Relaxed structures: Al0.5625Ga0.4375Sb/In0.0625Ga0.9375As0.3125Sb0.6875 on GaSb(001)

Each layer is strained to the substrate's lattice, and an alloy is one quasirandom cell.

A superlattice of the two layers (Al13As9Ga34InSb39), relaxed in r2SCAN:
96
Lattice="8.6394 0 0 0 8.6394 0 0 0 36.1812" pbc="T T T"
Al 0.025 4.441 0.712
Al 8.638 8.51 0.675
Ga 4.292 4.337 0.798
Al 4.323 8.619 0.759
Sb 6.492 4.347 2.274
Sb 2.142 4.353 2.32
Sb 2.138 8.604 2.278
Sb 6.503 8.609 2.285
Al 2.139 2.152 3.817
Ga 6.507 2.168 3.797
Ga 2.164 6.484 3.868
Ga 6.476 6.469 3.852
Sb 4.336 2.163 5.34
Sb 8.629 2.165 5.388
Sb 4.324 6.481 5.392
Sb 8.635 6.476 5.392
Al 4.328 0.013 6.924
Al 8.631 0 6.943
Ga 4.324 4.313 6.907
Ga 8.635 4.323 6.931
Sb 2.167 0.007 8.482
Sb 2.166 4.315 8.462
Sb 6.473 4.32 8.471
Sb 6.472 8.634 8.494
Al 2.164 2.167 10.039
Al 6.474 2.161 10.037
Al 2.163 6.474 10.027
Ga 6.469 6.47 10.024
Sb 4.323 2.166 11.602
Sb 8.635 2.157 11.587
Sb 4.33 6.475 11.589
Sb 8.623 6.485 11.574
Ga 4.336 4.326 13.139
Al 8.616 4.323 13.126
Al 4.325 8.636 13.157
Al 8.632 8.638 13.154
Sb 2.161 4.323 14.638
Sb 6.477 0.01 14.729
Sb 6.472 4.319 14.713
Sb 2.159 8.633 14.707
Al 2.167 2.194 16.226
Ga 2.154 6.442 16.204
Ga 6.468 2.171 16.284
Ga 6.479 6.479 16.256
Sb 0.015 2.188 17.788
Sb 4.3 2.196 17.818
Sb 0.022 6.46 17.767
Sb 4.292 6.457 17.753
Ga 0.103 8.636 19.269
Ga 4.21 8.615 19.259
Ga 0.006 4.332 19.359
Ga 4.314 4.36 19.382
As 2.147 4.345 20.726
As 6.495 4.355 20.723
As 2.165 8.624 20.687
Sb 6.468 8.622 20.666
Ga 2.173 2.154 22.007
Ga 6.463 2.245 22.058
Ga 2.107 6.497 22.102
Ga 6.547 6.417 22.164
Sb 0.008 2.087 23.507
As 0.017 6.556 23.5
Sb 4.31 2.174 23.591
Sb 4.315 6.46 23.652
In 0.013 4.418 25.04
Ga 0.001 8.54 25.012
Ga 4.323 0.021 25.146
Ga 4.309 4.288 25.177
Sb 2.124 0 26.634
Sb 6.521 0 26.638
Sb 2.206 4.303 26.728
Sb 6.436 4.31 26.735
Ga 2.061 2.145 28.242
Ga 2.174 6.483 28.171
Ga 6.463 6.502 28.201
Ga 6.585 2.132 28.261
Sb 4.306 2.141 29.714
As 0.021 2.166 29.691
Sb 0.016 6.475 29.678
Sb 4.3 6.493 29.723
Ga 0.088 0.094 31.097
Ga 0.011 4.232 31.145
Ga 4.316 4.322 31.244
Ga 4.21 8.633 31.243
As 2.126 4.307 32.545
As 6.519 4.311 32.546
As 2.107 0.01 32.58
Sb 6.512 0.013 32.579
Ga 2.142 2.176 33.897
Ga 2.059 6.458 33.925
Ga 6.492 2.273 33.972
Ga 6.599 6.376 33.984
Sb 4.301 2.188 35.444
Sb 4.316 6.447 35.392
As 0.02 6.451 35.417
Sb 0.017 2.178 35.468
